Relaxed structures from a DFT study of a Ga vacancy near the interface of Al2O3 on GaN(0001)

They can include metastable forms and reference structures, such as a clean host or a free molecule. Learned potentials proposed many of the starting structures, and made any amorphous part.

A periodic cell (Al52Ga74H4N75O79, charge +1), relaxed in r2SCAN:
284
Lattice="11.4785 0 0 -0.4415 11.47 0 -0.3313 -0.3754 23.6772" pbc="T T T"
N 7.858 5.491 0.047
N 0.794 10.08 0.042
N 8.739 2.449 0.116
N 2.526 4 0.082
N 10.951 4.779 0.122
N 6.54 0.166 0.245
N 0.337 1.677 0.198
N 4.747 6.261 0.175
N 6.962 8.551 0.161
N 3.904 9.361 0.197
N 1.686 7.053 0.251
N 10.039 7.824 0.297
N 9.155 10.882 0.294
Ga 5.16 1.478 0.672
Ga 2.161 2.189 0.694
Ga 7.353 3.73 0.671
Ga 4.313 4.463 0.748
Ga 2.543 10.621 0.742
Ga 10.475 3.001 0.761
Ga 1.221 5.234 0.793
Ga 9.573 5.993 0.799
Ga 6.555 6.745 0.772
Ga 3.48 7.568 0.818
Ga 0.34 8.344 0.818
Ga 5.668 9.821 0.832
Ga 10.967 11.326 0.797
Ga 8.302 0.725 0.855
Ga 8.683 9.076 0.89
N 5.187 1.431 2.675
N 2.117 2.195 2.675
N 10.506 2.954 2.722
N 7.398 3.715 2.679
N 4.311 4.486 2.716
N 1.226 5.253 2.74
N 6.53 6.783 2.739
N 2.534 10.613 2.724
N 8.294 0.677 2.79
N 9.611 5.999 2.756
N 3.432 7.559 2.765
N 0.35 8.307 2.758
N 8.727 9.081 2.824
N 5.646 9.848 2.778
N 10.963 11.358 2.755
Ga 3.434 0.931 3.334
Ga 0.363 1.688 3.346
Ga 5.641 3.208 3.331
Ga 2.553 3.973 3.349
Ga 6.512 0.178 3.374
Ga 8.729 2.474 3.369
Ga 10.942 4.732 3.378
Ga 7.836 5.486 3.355
Ga 4.762 6.269 3.354
Ga 1.666 7.03 3.385
Ga 10.062 7.782 3.384
Ga 6.956 8.56 3.41
Ga 3.867 9.351 3.37
Ga 0.791 10.07 3.384
Ga 9.186 10.873 3.397
N 6.532 0.172 5.331
N 3.421 0.922 5.316
N 0.37 1.668 5.326
N 8.747 2.449 5.33
N 5.64 3.213 5.298
N 2.549 3.979 5.309
N 10.942 4.716 5.335
N 7.836 5.499 5.311
N 4.752 6.298 5.314
N 1.654 7.017 5.341
N 10.061 7.772 5.345
N 3.848 9.363 5.349
N 6.967 8.589 5.361
N 0.774 10.018 5.359
N 9.221 10.866 5.373
Ga 5.195 1.437 5.95
Ga 4.32 4.501 5.921
Ga 6.528 6.788 5.947
Ga 3.414 7.559 5.946
Ga 2.504 10.624 5.908
Ga -0.475 11.353 5.921
Ga 8.309 0.664 5.97
Ga 2.121 2.216 5.975
Ga 10.514 2.934 5.976
Ga 7.408 3.718 5.951
Ga 1.22 5.231 5.981
Ga 9.601 5.981 5.956
Ga 8.758 9.067 5.967
Ga 5.627 9.866 5.968
Ga 0.325 8.233 6.069
N 8.378 0.609 7.922
N 5.175 1.427 7.899
N 2.135 2.282 7.929
N 10.546 2.884 7.938
N 7.427 3.71 7.9
N 4.329 4.54 7.863
N 1.197 5.256 7.945
N 9.599 5.971 7.901
N 6.529 6.824 7.89
N 3.327 7.605 7.892
N 8.84 9.057 7.914
N 5.561 9.882 7.915
N 2.202 10.729 7.981
N -0.13 11.285 8.004
N 0.883 10.358 8.287
Ga 5.639 3.241 8.503
Ga 4.738 6.337 8.485
Ga 1.521 7.11 8.512
Ga 10.168 7.728 8.536
Ga 6.983 8.619 8.508
Ga 6.538 0.186 8.559
Ga 3.408 1.024 8.618
Ga 8.756 2.42 8.551
Ga 2.591 4.047 8.556
Ga 10.902 4.709 8.573
Ga 7.83 5.518 8.556
Ga 3.752 9.369 8.56
Ga 9.311 10.809 8.592
Ga 0.447 1.716 8.667
N 5.639 3.273 10.42
N 4.776 6.351 10.398
N 7.007 8.686 10.427
N 6.511 0.259 10.493
N 3.413 0.953 10.545
N 8.751 2.453 10.481
N 2.609 4.007 10.509
N 10.877 4.742 10.538
N 7.816 5.543 10.509
N 1.673 7.056 10.501
N 10.1 7.755 10.491
N 3.841 9.408 10.47
N 9.266 10.896 10.503
N 0.374 1.659 10.631
N 0.82 10.049 10.659
Ga 7.402 3.728 11.049
Ga 1.218 5.245 10.988
Ga 5.639 9.933 11.044
Ga 4.389 4.582 11.069
Ga 6.515 6.885 11.057
Ga 3.466 7.606 11.064
Ga 8.805 9.111 11.061
Ga 8.308 0.664 11.168
Ga 5.175 1.535 11.165
Ga 2.148 2.248 11.239
Ga 10.483 2.936 11.151
Ga 0.353 8.281 11.239
Ga 2.527 10.639 11.223
Ga 9.545 6.028 11.258
Ga -0.473 11.284 11.299
H 8.362 0.564 12.697
O 1.093 5.067 12.818
O 6.594 7.406 12.813
O 4.829 1.941 12.927
O 7.326 3.38 12.867
O 4.778 4.792 12.907
O 3.873 7.516 12.863
O 9.097 8.971 12.888
O 5.342 10 12.855
O 1.842 2.499 13.064
O 10.397 3.021 13.075
O 9.041 6.145 13.111
O -0.249 10.753 13.113
O 2.576 10.882 13.108
O 0.229 7.88 13.154
Al 8.155 7.693 13.647
Al 5.606 3.32 13.741
Al 0.497 3.637 13.797
Al 5.302 8.387 13.793
Al 8.728 2.914 13.886
Al 4.022 6.08 13.906
Al 0.837 6.409 13.933
Al 4.19 10.901 13.924
Al 10.584 9.227 14.062
Al 1.143 11.173 14.324
Al 2.811 2.439 14.573
O 8.648 1.338 14.736
O -0.29 5.249 14.812
O 2.426 6.212 14.754
O 6.975 8.633 14.836
Al 9.337 5.748 14.902
O 5.524 0.485 15.008
O 4.115 3.618 14.991
O 5.089 6.873 15.035
O 4.263 9.429 14.959
O 9.646 7.633 15.087
O 0.412 0.812 15.182
O 3.019 0.785 15.248
O 6.652 2.991 15.22
O 8.984 4.027 15.182
O 0.718 9.651 15.234
O 9.441 10.255 15.204
Al 10.139 0.513 15.365
O 1.33 3.187 15.377
Al 7.019 1.184 15.587
O 7.529 5.949 15.637
Al 7.96 9.652 15.936
Al 6.505 7.329 16.112
Al 7.463 4.233 16.287
Al 4.49 0.854 16.498
Al 2.416 6.502 16.506
Al 0.605 1.986 16.648
Al -0.161 5.063 16.622
Al 4.071 9.167 16.65
O 7.252 11.105 16.553
Al 4.345 3.981 16.724
O 10.307 1.444 16.847
O 2.584 8.229 16.838
O 0.743 6.496 16.894
Al 0.979 9.121 16.89
O 9.729 5.833 16.957
Al 9.622 7.617 17.011
O 7.971 8.279 17.072
O 6.141 1.451 17.203
O 3.809 2.388 17.277
O 5.326 8.058 17.338
O 5.922 4.54 17.364
O 3.229 5.229 17.413
O 10.769 8.909 17.431
O -0.031 3.561 17.52
O 3.971 10.761 17.453
O 8.496 3.829 17.773
Al 9.547 2.464 18.037
Al 7.137 0.375 18.077
O 1.502 1.408 18.127
O 1.555 9.866 18.479
Al 9.056 5.369 18.697
O 8.481 1.192 18.77
Al 3.286 2.327 18.962
O 9.695 7.231 19.003
Al 5.069 7.682 19.055
Al 10.263 9.306 19.113
Al 1.523 -0.013 19.212
Al 5.888 4.643 19.192
O 5.897 10.8 19.25
O -0.638 11.025 19.31
Al 0.3 3.472 19.392
O 2.127 3.687 19.353
Al 2.921 5.33 19.374
O 4.644 6.017 19.427
O 3.743 8.815 19.425
O 8.674 10.124 19.365
Al 4.083 10.657 19.354
O 10.553 2.2 19.512
O 10.694 4.963 19.47
O 1.666 6.649 19.46
O 3.389 0.61 19.603
Al 9.853 0.502 19.684
O 4.803 3.276 19.669
O 7.529 5.211 19.709
Al 1.939 8.452 19.652
Al -0.201 6.673 19.821
O 6.489 8.1 19.941
Al 7.102 9.695 19.872
O 0.108 8.513 20.084
O 1.573 -0.277 21.145
O 0.532 3.619 21.318
O 3.037 5.141 21.308
O 3.974 10.623 21.329
O 9.319 0.627 21.422
O 6.724 2.079 21.352
Al 5.233 2.939 21.545
O 5.799 4.769 21.542
O 2.035 8.651 21.477
O 3.403 2.287 21.56
O 8.953 3.854 21.588
Al 7.595 5.128 21.645
O 10.783 6.323 21.567
O 7.232 9.76 21.646
Al 3.163 0.458 21.672
O 8.013 6.918 21.734
O 4.826 7.643 21.757
O 10.021 9.26 21.755
Al 0.469 9.59 21.761
Al 8.341 2.128 21.898
Al 2.231 3.643 21.864
Al 10.6 4.519 21.907
Al 6.625 8.069 21.889
Al 4.473 5.896 21.984
Al 3.661 9.005 22.012
Al 9.621 7.524 22.145
Al 8.759 10.475 22.147
H 6.246 -0.241 22.9
H -0.015 1.276 22.853
H 1.358 6.704 22.907
N 3.093 0.505 23.659
N 5.259 2.858 23.659

A periodic cell (Al52Ga74H4N75O79, charge +1), relaxed in r2SCAN:
284
Lattice="11.4785 0 0 -0.4415 11.47 0 -0.3313 -0.3754 23.6772" pbc="T T T"
N 7.855 5.49 0.037
N 0.79 10.083 0.024
N 8.737 2.453 0.11
N 2.527 4.002 0.073
N 10.949 4.782 0.108
N 6.537 0.168 0.237
N 0.336 1.689 0.176
N 4.75 6.26 0.163
N 1.691 7.049 0.221
N 6.959 8.55 0.151
N 3.907 9.361 0.179
N 10.031 7.824 0.276
N 9.147 10.885 0.278
Ga 5.159 1.481 0.663
Ga 2.159 2.194 0.68
Ga 7.352 3.732 0.667
Ga 4.312 4.465 0.74
Ga 2.547 10.624 0.712
Ga 8.299 0.73 0.845
Ga 10.473 3.009 0.753
Ga 1.22 5.236 0.779
Ga 9.572 5.993 0.787
Ga 6.555 6.744 0.763
Ga 3.482 7.568 0.798
Ga 0.337 8.332 0.779
Ga 5.667 9.822 0.819
Ga 10.96 11.338 0.763
Ga 8.681 9.078 0.872
N 5.185 1.436 2.667
N 2.116 2.204 2.659
N 10.505 2.965 2.715
N 7.396 3.718 2.676
N 4.312 4.487 2.709
N 1.225 5.253 2.722
N 9.61 5.996 2.739
N 6.535 6.781 2.729
N 3.439 7.561 2.743
N 0.346 8.289 2.707
N 2.546 10.62 2.684
N 10.95 11.376 2.714
N 8.288 0.685 2.784
N 8.723 9.088 2.802
N 5.646 9.85 2.768
Ga 3.427 0.938 3.312
Ga 0.363 1.699 3.327
Ga 5.641 3.212 3.326
Ga 2.551 3.983 3.34
Ga 4.766 6.27 3.341
Ga 3.865 9.351 3.344
Ga 0.785 10.066 3.282
Ga 6.506 0.181 3.359
Ga 8.731 2.481 3.361
Ga 10.946 4.743 3.379
Ga 7.843 5.488 3.352
Ga 1.671 7.03 3.365
Ga 10.057 7.782 3.36
Ga 6.957 8.559 3.392
Ga 9.183 10.877 3.37
N 0.763 10.012 5.193
N 6.522 0.174 5.324
N 3.406 0.931 5.3
N 0.374 1.679 5.312
N 8.751 2.455 5.329
N 5.641 3.208 5.298
N 2.551 4.001 5.301
N 10.951 4.729 5.342
N 7.848 5.497 5.309
N 4.766 6.295 5.302
N 1.674 7.024 5.302
N 10.042 7.779 5.301
N 6.961 8.586 5.345
N 3.846 9.363 5.342
N 9.21 10.873 5.364
Ga 2.454 10.6 5.805
Ga -0.456 11.319 5.815
Ga 8.299 0.674 5.943
Ga 5.175 1.433 5.934
Ga 7.411 3.722 5.948
Ga 4.323 4.504 5.911
Ga 6.538 6.781 5.932
Ga 3.418 7.55 5.925
Ga 8.758 9.063 5.939
Ga 5.629 9.863 5.937
Ga 2.121 2.25 5.967
Ga 10.523 2.943 5.973
Ga 1.229 5.27 5.994
Ga 9.614 6.006 5.968
Ga 0.329 8.268 5.996
N 0.938 0.012 7.668
N 1.702 11.19 7.66
N 8.288 0.658 7.911
N 5.127 1.417 7.894
N 2.147 2.373 7.939
N 10.551 2.887 7.943
N 7.423 3.702 7.902
N 4.348 4.524 7.859
N 9.597 5.989 7.916
N 6.554 6.799 7.884
N 3.421 7.56 7.884
N 0.315 8.254 7.858
N 8.773 9.071 7.897
N 5.626 9.88 7.9
N 1.227 5.289 7.962
Ga 5.641 3.23 8.506
Ga 4.795 6.275 8.495
Ga 7.001 8.561 8.517
Ga 6.467 0.209 8.576
Ga 8.761 2.445 8.563
Ga 2.601 4.098 8.576
Ga 10.925 4.753 8.576
Ga 7.859 5.503 8.565
Ga 1.609 7.14 8.579
Ga 10.149 7.784 8.583
Ga 3.372 1.086 8.659
Ga 0.474 1.777 8.704
Ga 4.066 9.13 8.657
Ga 8.911 10.767 8.687
N 5.642 3.258 10.424
N 4.794 6.341 10.412
N 7.014 8.678 10.439
N 6.506 0.257 10.507
N 8.755 2.448 10.492
N 2.621 4.001 10.535
N 10.886 4.737 10.549
N 7.821 5.531 10.522
N 10.087 7.741 10.539
N 3.875 9.388 10.491
N 9.244 10.894 10.518
N 3.407 0.939 10.563
N 0.375 1.65 10.644
N 1.702 7.036 10.561
N 0.826 10.007 10.682
Ga 1.226 5.239 11.019
Ga 7.402 3.723 11.061
Ga 4.397 4.57 11.089
Ga 6.528 6.868 11.088
Ga 3.468 7.573 11.117
Ga 8.819 9.08 11.112
Ga 5.671 9.934 11.093
Ga 8.296 0.686 11.207
Ga 5.163 1.532 11.186
Ga 10.489 2.936 11.166
Ga 2.487 10.608 11.226
Ga 2.149 2.244 11.267
Ga 9.551 6.023 11.282
Ga 0.366 8.288 11.253
Ga -0.43 11.239 11.302
H 8.336 0.537 12.727
O 1.089 5.057 12.845
O 6.608 7.41 12.834
O 4.816 1.958 12.936
O 7.327 3.364 12.875
O 4.798 4.797 12.919
O 3.895 7.51 12.897
O 9.081 8.989 12.933
O 5.35 9.995 12.886
O 1.834 2.489 13.085
O 10.393 3.016 13.088
O 9.036 6.135 13.134
O 2.58 10.883 13.121
O 0.211 7.876 13.195
O -0.296 10.795 13.16
Al 8.165 7.688 13.686
Al 5.608 3.321 13.756
Al 0.49 3.634 13.819
Al 5.313 8.378 13.827
Al 8.727 2.91 13.903
Al 4.027 6.066 13.937
Al 4.179 10.889 13.947
Al 0.828 6.407 13.954
Al 10.59 9.241 14.079
Al 1.136 11.183 14.329
Al 2.809 2.444 14.593
O 8.649 1.327 14.74
O -0.299 5.24 14.829
O 2.425 6.211 14.768
Al 9.332 5.739 14.922
O 6.97 8.628 14.865
O 5.523 0.484 15.011
O 4.112 3.635 14.999
O 4.262 9.419 14.978
O 5.094 6.861 15.061
O 9.625 7.623 15.109
O 0.423 0.819 15.214
O 6.652 2.986 15.229
O 8.98 4.018 15.2
O 0.721 9.662 15.245
O 9.444 10.248 15.245
O 3.024 0.79 15.259
Al 10.149 0.508 15.37
O 1.332 3.194 15.396
Al 7.019 1.176 15.595
O 7.527 5.942 15.657
Al 7.958 9.648 15.963
Al 6.506 7.322 16.14
Al 7.458 4.227 16.302
Al 4.488 0.857 16.505
Al 2.411 6.504 16.518
Al -0.164 5.059 16.635
O 7.239 11.102 16.565
Al 0.602 1.989 16.664
Al 4.342 3.986 16.736
Al 4.066 9.165 16.669
O 10.299 1.447 16.852
O 0.737 6.492 16.903
O 2.577 8.229 16.853
Al 0.976 9.13 16.898
O 9.727 5.827 16.973
Al 9.618 7.612 17.026
O 7.965 8.274 17.099
O 6.136 1.454 17.208
O 3.803 2.391 17.28
O 5.919 4.54 17.374
O 3.226 5.232 17.423
O 5.321 8.056 17.352
O 10.77 8.902 17.439
O -0.037 3.559 17.532
O 3.969 10.764 17.459
O 8.49 3.826 17.786
Al 9.542 2.464 18.044
Al 7.13 0.38 18.085
O 1.498 1.419 18.146
O 1.555 9.873 18.483
Al 9.054 5.365 18.706
O 8.474 1.195 18.776
Al 3.282 2.329 18.967
O 9.694 7.229 19.014
Al 5.065 7.68 19.067
Al 10.26 9.306 19.119
Al 1.519 -0.01 19.219
Al 5.885 4.642 19.203
O 5.894 10.8 19.253
O -0.641 11.024 19.31
Al 0.299 3.466 19.398
O 2.125 3.69 19.357
Al 2.917 5.331 19.377
O 4.641 6.015 19.435
O 3.741 8.818 19.428
O 8.671 10.126 19.36
Al 4.081 10.66 19.357
O 10.547 2.197 19.517
O 10.692 4.958 19.48
O 1.665 6.652 19.46
O 3.389 0.613 19.605
Al 1.938 8.454 19.648
Al 9.849 0.501 19.682
O 4.8 3.273 19.669
O 7.525 5.213 19.711
Al -0.199 6.672 19.82
O 6.493 8.096 19.937
Al 7.099 9.692 19.864
O 0.11 8.514 20.082
O 1.572 -0.273 21.141
O 6.721 2.075 21.348
O 0.53 3.613 21.317
O 3.031 5.145 21.306
O 3.975 10.627 21.325
O 9.315 0.627 21.418
Al 5.231 2.936 21.543
O 5.797 4.764 21.533
O 2.035 8.655 21.47
O 3.401 2.29 21.553
O 8.949 3.853 21.58
Al 7.592 5.126 21.645
O 10.784 6.326 21.563
O 7.224 9.76 21.637
Al 3.163 0.462 21.664
O 8.008 6.915 21.725
O 4.825 7.641 21.743
O 10.012 9.262 21.737
Al 0.467 9.592 21.75
Al 8.339 2.129 21.893
Al 2.23 3.645 21.858
Al 10.598 4.52 21.894
Al 6.623 8.067 21.881
Al 4.473 5.895 21.973
Al 3.663 9.005 21.997
Al 9.615 7.524 22.127
Al 8.75 10.475 22.134
H -0.016 1.302 22.831
H 6.244 -0.237 22.892
H 1.373 6.689 22.877
N 3.093 0.511 23.644
N 5.259 2.86 23.653

A periodic cell (Al52Ga74H4N75O79, charge +1), relaxed in r2SCAN:
284
Lattice="11.4785 0 0 -0.4415 11.47 0 -0.3313 -0.3754 23.6772" pbc="T T T"
N 7.859 5.499 0.048
N 0.792 10.09 0.029
N 8.739 2.461 0.118
N 2.527 4.01 0.076
N 10.952 4.79 0.127
N 6.538 0.175 0.236
N 0.336 1.698 0.181
N 4.749 6.266 0.18
N 1.688 7.06 0.244
N 6.961 8.555 0.155
N 3.908 9.365 0.183
N 10.037 7.833 0.29
N 9.147 10.891 0.28
Ga 5.16 1.488 0.671
Ga 2.16 2.2 0.692
Ga 7.353 3.741 0.68
Ga 2.551 10.632 0.719
Ga 10.474 3.014 0.768
Ga 4.312 4.469 0.753
Ga 1.224 5.243 0.797
Ga 9.574 6.005 0.804
Ga 6.557 6.752 0.776
Ga 3.482 7.576 0.814
Ga 0.34 8.35 0.805
Ga 5.669 9.831 0.823
Ga 10.96 11.347 0.768
Ga 8.298 0.736 0.851
Ga 8.681 9.086 0.882
N 5.19 1.446 2.671
N 2.116 2.209 2.671
N 10.505 2.978 2.725
N 7.399 3.733 2.688
N 4.31 4.492 2.723
N 1.229 5.268 2.747
N 6.535 6.79 2.743
N 0.353 8.322 2.741
N 2.554 10.632 2.683
N 10.948 11.388 2.711
N 8.29 0.696 2.783
N 9.615 6.017 2.761
N 3.438 7.567 2.757
N 8.725 9.093 2.812
N 5.651 9.86 2.767
Ga 3.435 0.942 3.328
Ga 0.358 1.702 3.341
Ga 5.644 3.217 3.338
Ga 0.798 10.116 3.307
Ga 6.512 0.189 3.37
Ga 8.731 2.488 3.372
Ga 2.55 3.983 3.359
Ga 10.945 4.752 3.389
Ga 7.845 5.502 3.367
Ga 4.766 6.276 3.356
Ga 1.673 7.05 3.381
Ga 10.063 7.806 3.378
Ga 6.956 8.572 3.406
Ga 3.87 9.363 3.357
Ga 9.184 10.888 3.382
N 0.788 10.109 5.225
N 6.529 0.181 5.33
N 3.422 0.933 5.304
N 0.359 1.685 5.313
N 8.751 2.466 5.336
N 5.648 3.219 5.31
N 2.539 3.995 5.328
N 7.862 5.519 5.329
N 4.762 6.294 5.316
N 1.659 7.061 5.344
N 10.078 7.816 5.345
N 3.856 9.365 5.322
N 9.204 10.877 5.344
N 10.949 4.744 5.354
N 6.963 8.594 5.357
Ga 4.32 4.501 5.925
Ga 3.434 7.57 5.941
Ga 0.361 8.382 5.926
Ga 2.497 10.621 5.902
Ga -0.486 11.355 5.912
Ga 8.308 0.674 5.96
Ga 5.185 1.437 5.95
Ga 2.11 2.21 5.965
Ga 10.522 2.951 5.978
Ga 7.417 3.735 5.958
Ga 1.226 5.281 5.988
Ga 9.629 6.033 5.971
Ga 6.536 6.795 5.951
Ga 8.746 9.09 5.962
Ga 5.621 9.872 5.959
N 8.364 0.625 7.923
N 5.137 1.395 7.908
N 2.105 2.22 7.933
N 7.435 3.727 7.915
N 4.319 4.51 7.872
N 9.669 6.07 7.933
N 6.551 6.812 7.898
N 3.426 7.578 7.893
N 0.436 8.674 7.907
N 8.756 9.083 7.918
N 5.554 9.883 7.915
N 2.208 10.544 7.876
N -0.262 11.149 7.89
N 10.566 2.889 7.95
N 1.213 5.346 7.969
N 0.798 10.134 8.381
Ga 8.763 2.428 8.545
Ga 5.628 3.213 8.502
Ga 2.57 4.016 8.545
Ga 4.776 6.3 8.489
Ga 6.95 8.62 8.517
Ga 3.759 9.363 8.546
Ga 6.53 0.183 8.554
Ga 3.35 0.895 8.601
Ga 0.415 1.593 8.638
Ga 10.928 4.737 8.584
Ga 7.873 5.542 8.561
Ga 1.677 7.169 8.59
Ga 10.112 7.874 8.605
Ga 9.29 10.817 8.574
N 5.631 3.234 10.423
N 4.788 6.323 10.41
N 6.986 8.678 10.446
N 6.513 0.239 10.496
N 3.357 0.858 10.545
N 8.758 2.432 10.479
N 2.598 3.986 10.504
N 7.843 5.538 10.521
N 3.781 9.395 10.475
N 9.317 10.858 10.508
N 0.374 1.574 10.622
N 10.89 4.725 10.552
N 1.687 7.082 10.559
N 10.143 7.798 10.55
Ga 7.403 3.708 11.04
Ga 1.224 5.244 11.005
Ga 10.493 2.901 11.145
Ga 4.387 4.552 11.066
Ga 6.524 6.867 11.073
Ga 3.497 7.588 11.091
Ga 8.784 9.107 11.106
Ga 5.6 9.927 11.05
Ga 8.319 0.646 11.167
Ga 5.14 1.488 11.156
Ga 2.138 2.211 11.214
Ga 9.571 6.03 11.282
Ga 0.402 8.345 11.343
Ga 2.382 10.54 11.262
Ga -0.437 11.214 11.35
H 8.383 0.522 12.694
O 1.097 5.055 12.832
O 6.594 7.387 12.832
O 4.786 1.922 12.919
O 7.319 3.346 12.857
O 4.782 4.771 12.905
O 3.888 7.505 12.884
O 9.079 8.968 12.928
O 5.32 9.993 12.861
O 1.833 2.471 13.038
O 10.399 3.001 13.071
O 9.054 6.141 13.13
O -0.262 10.725 13.144
O 2.538 10.836 13.132
O 0.227 7.861 13.21
Al 5.599 3.291 13.733
Al 8.146 7.675 13.673
Al 0.503 3.612 13.793
Al 5.303 8.384 13.81
Al 8.725 2.903 13.884
Al 4.042 6.06 13.913
Al 4.168 10.895 13.936
Al 0.849 6.385 13.966
Al 10.564 9.194 14.122
Al 1.138 11.142 14.367
Al 2.824 2.406 14.535
O 8.646 1.325 14.733
O -0.283 5.228 14.831
O 2.448 6.188 14.757
Al 9.348 5.739 14.92
O 6.966 8.628 14.851
O 5.522 0.483 15.005
O 4.118 3.588 14.986
O 4.265 9.425 14.972
O 5.091 6.857 15.056
O 9.644 7.635 15.107
O 0.416 0.787 15.209
O 3.03 0.757 15.237
O 6.653 2.981 15.21
O 8.972 4.023 15.174
O 9.436 10.255 15.238
O 0.701 9.617 15.258
Al 10.139 0.515 15.38
O 1.352 3.153 15.35
Al 7.018 1.178 15.586
O 7.536 5.953 15.645
Al 7.95 9.648 15.951
Al 6.502 7.323 16.129
Al 7.453 4.23 16.276
Al 4.49 0.854 16.503
Al 2.442 6.511 16.5
Al 0.618 2.003 16.65
Al -0.138 5.102 16.642
O 7.239 11.103 16.558
Al 4.33 3.968 16.719
Al 4.081 9.175 16.665
O 10.305 1.5 16.829
O 0.745 6.575 16.834
O 2.61 8.227 16.849
Al 0.967 9.052 16.904
O 9.739 5.834 16.961
Al 9.606 7.617 17.037
O 7.957 8.276 17.086
O 6.141 1.457 17.2
O 3.802 2.378 17.285
O 5.329 8.061 17.349
O 5.911 4.534 17.351
O 3.208 5.215 17.409
O 10.749 8.908 17.448
O 0.046 3.6 17.514
O 3.976 10.767 17.462
O 8.49 3.836 17.766
Al 9.512 2.46 18.041
Al 7.123 0.373 18.079
O 1.495 1.407 18.131
O 1.545 9.847 18.477
Al 9.053 5.367 18.703
O 8.473 1.185 18.767
Al 3.297 2.328 18.978
O 9.681 7.221 19.01
Al 5.067 7.68 19.063
Al 10.261 9.318 19.127
Al 1.525 -0.02 19.203
Al 5.885 4.641 19.183
O 5.895 10.799 19.254
O -0.64 11.033 19.312
Al 0.306 3.475 19.383
O 2.137 3.683 19.373
Al 2.919 5.329 19.377
O 4.64 6.012 19.41
O 1.655 6.646 19.442
O 3.741 8.814 19.43
O 8.671 10.13 19.364
Al 4.082 10.656 19.364
O 10.542 2.213 19.493
O 10.696 4.965 19.458
O 3.388 0.607 19.601
Al 9.852 0.51 19.686
O 4.813 3.273 19.668
O 7.523 5.207 19.706
Al 1.936 8.448 19.654
Al -0.211 6.672 19.829
O 6.492 8.096 19.938
Al 7.101 9.692 19.869
O 0.102 8.507 20.087
O 1.576 -0.28 21.136
O 0.526 3.621 21.314
O 3.035 5.153 21.307
O 3.972 10.624 21.326
O 9.317 0.636 21.418
O 6.726 2.083 21.352
O 3.405 2.293 21.55
O 5.796 4.773 21.544
O 2.034 8.646 21.473
Al 5.237 2.944 21.552
O 8.953 3.86 21.586
Al 7.592 5.131 21.65
O 10.777 6.321 21.567
O 7.225 9.762 21.64
Al 3.162 0.463 21.669
O 8.01 6.919 21.728
O 4.826 7.639 21.746
O 10.013 9.265 21.741
Al 0.469 9.592 21.759
Al 8.341 2.136 21.905
Al 2.23 3.65 21.856
Al 10.6 4.52 21.917
Al 6.623 8.069 21.888
Al 4.472 5.897 21.994
Al 3.662 9.002 22.004
Al 9.616 7.528 22.141
Al 8.75 10.48 22.138
H -0.015 1.316 22.837
H 6.243 -0.229 22.892
H 1.364 6.703 22.9
N 3.094 0.519 23.646
N 5.26 2.868 23.659
